Relaxed structures: F-43m BP(110) on Pm-3m CsPbCl3(110)

3 cells of BP(110) on 1 of CsPbCl3(110), with [1-1-2] along [001]; the film is strained by +1.5% and +1.5% in the plane and −0.3% along its normal. The learned potential PET-MAD placed the film on the substrate, for up to three pairs of terminations. DFT then relaxed up to 6 Å on each side of the interface, with the rest of the substrate held and the rest of the film rigid, and the same atoms of each slab alone.

The interface (42 B, 15 Cl, 5 Cs, 42 P and 5 Pb atoms), relaxed in r2SCAN+rVV10:
109
Lattice="5.6251 0 0 0 7.9551 0 0 0 56" pbc="T T F"
Cl 2.805 6.743 7.61
Pb 2.804 4.307 8.704
Cl 5.623 4.157 9.136
Cs 5.62 0.031 9.21
Cl 2.805 1.853 10.622
Cl 2.815 5.548 11.087
Cl 0 0 12.765
Pb 2.813 0 12.765
Cs 0 3.978 12.765
Cl 2.813 1.989 14.754
Cl 2.813 5.966 14.754
Cs 0 0 16.743
Cl 0 3.978 16.743
Pb 2.813 3.978 16.743
Cl 2.813 1.989 18.731
Cl 2.813 5.966 18.731
Cl 0 0 20.72
Pb 2.813 0 20.72
Cs 0 3.978 20.72
Cl 2.773 5.771 22.561
Cl 2.828 1.927 22.845
Cs 0.064 0.18 24.162
Cl 5.516 3.957 24.266
Pb 2.8 4.032 24.841
Cl 2.92 6.904 25.868
P 2.231 1.487 27.452
P 4.118 4.088 27.54
P 0.346 6.777 27.494
B 2.208 7.444 27.587
B 3.935 2.221 27.926
B 0.191 4.924 27.899
P 5.112 1.401 29.148
B 1.325 2.115 29.133
P 1.341 4.078 29.147
P 3.193 6.759 29.124
B 3.166 4.789 29.165
B 5.051 7.392 29.153
P 2.256 1.443 30.733
B 4.121 2.117 30.749
P 4.124 4.102 30.743
P 0.377 6.748 30.742
B 2.246 7.415 30.73
B 0.362 4.771 30.753
P 5.072 1.443 32.339
B 1.316 2.11 32.336
P 1.319 4.094 32.338
B 3.186 4.765 32.342
P 3.191 6.751 32.331
B 5.063 7.413 32.34
P 2.255 1.445 33.934
B 4.124 2.111 33.935
P 4.13 4.096 33.934
B 0.374 4.763 33.935
P 0.38 6.748 33.934
B 2.249 7.415 33.935
P 5.067 1.445 35.53
B 1.311 2.111 35.53
P 1.317 4.096 35.53
B 3.186 4.763 35.53
P 3.192 6.748 35.53
B 5.061 7.415 35.53
P 2.255 1.445 37.125
B 4.124 2.111 37.125
P 4.13 4.096 37.125
B 0.374 4.763 37.125
P 0.38 6.748 37.125
B 2.249 7.415 37.125
P 5.067 1.445 38.72
B 1.311 2.111 38.721
P 1.317 4.096 38.72
B 3.186 4.763 38.721
P 3.192 6.748 38.72
B 5.061 7.415 38.721
P 2.255 1.445 40.316
B 4.124 2.111 40.316
P 4.13 4.096 40.316
B 0.374 4.763 40.316
P 0.38 6.748 40.316
B 2.249 7.415 40.316
P 5.067 1.445 41.911
B 1.311 2.111 41.911
P 1.317 4.096 41.911
B 3.186 4.763 41.911
P 3.192 6.748 41.911
B 5.061 7.415 41.911
P 2.255 1.445 43.506
B 4.124 2.111 43.507
P 4.13 4.096 43.506
B 0.374 4.763 43.507
P 0.38 6.748 43.506
B 2.249 7.415 43.507
P 5.067 1.447 45.101
B 1.31 2.115 45.094
P 1.317 4.099 45.101
B 3.185 4.767 45.094
P 3.192 6.751 45.101
B 5.06 7.418 45.094
P 2.29 1.424 46.698
B 4.131 2.11 46.711
P 4.165 4.076 46.698
B 0.381 4.762 46.711
P 0.415 6.728 46.698
B 2.256 7.414 46.711
B 1.129 2.245 47.945
B 3.004 4.896 47.945
B 4.879 7.548 47.945
P 5.051 1.462 48.401
P 1.301 4.114 48.401
P 3.176 6.765 48.401

The strained slab of F-43m BP(110) alone (42 B and 42 P atoms), relaxed in r2SCAN+rVV10:
84
Lattice="5.6251 0 0 0 7.9551 0 0 0 34.56" pbc="T T F"
P 2.212 1.469 6.802
P 4.087 4.121 6.802
P 0.337 6.772 6.802
B 3.915 2.254 7.262
B 0.165 4.905 7.261
B 2.04 7.557 7.261
P 5.084 1.427 8.497
B 1.298 2.115 8.495
P 1.334 4.079 8.497
B 3.173 4.767 8.495
P 3.209 6.731 8.496
B 5.048 7.419 8.495
P 2.24 1.449 10.092
B 4.105 2.119 10.105
P 4.115 4.101 10.092
B 0.355 4.771 10.104
P 0.365 6.753 10.092
B 2.23 7.422 10.104
P 5.055 1.447 11.694
B 1.3 2.113 11.694
P 1.304 4.098 11.694
B 3.174 4.765 11.694
P 3.18 6.751 11.694
B 5.05 7.417 11.694
P 2.239 1.448 13.29
B 4.108 2.115 13.291
P 4.114 4.1 13.29
B 0.358 4.767 13.291
P 0.364 6.752 13.29
B 2.233 7.419 13.291
P 5.052 1.448 14.886
B 1.296 2.115 14.886
P 1.302 4.1 14.886
B 3.171 4.767 14.886
P 3.177 6.752 14.886
B 5.046 7.419 14.886
P 2.239 1.448 16.481
B 4.108 2.115 16.482
P 4.114 4.1 16.481
B 0.358 4.767 16.482
P 0.364 6.752 16.481
B 2.233 7.419 16.482
P 5.052 1.448 18.076
B 1.296 2.115 18.077
P 1.302 4.1 18.076
B 3.171 4.767 18.077
P 3.177 6.752 18.076
B 5.046 7.419 18.077
P 2.239 1.448 19.672
B 4.108 2.115 19.672
P 4.114 4.1 19.672
B 0.358 4.767 19.672
P 0.364 6.752 19.672
B 2.233 7.419 19.672
P 5.052 1.448 21.267
B 1.296 2.115 21.267
P 1.302 4.1 21.267
B 3.171 4.767 21.267
P 3.177 6.752 21.267
B 5.046 7.419 21.267
P 2.239 1.448 22.862
B 4.108 2.115 22.863
P 4.114 4.1 22.862
B 0.358 4.767 22.863
P 0.364 6.752 22.862
B 2.233 7.419 22.863
P 5.051 1.451 24.457
B 1.294 2.119 24.451
P 1.301 4.103 24.457
B 3.17 4.77 24.451
P 3.176 6.755 24.457
B 5.045 7.422 24.451
P 2.275 1.428 26.054
B 4.116 2.114 26.067
P 4.15 4.08 26.054
B 0.366 4.766 26.067
P 0.4 6.731 26.054
B 2.241 7.418 26.067
B 1.114 2.248 27.301
B 2.989 4.9 27.301
B 4.864 7.552 27.301
P 5.036 1.466 27.757
P 1.286 4.118 27.757
P 3.161 6.769 27.757
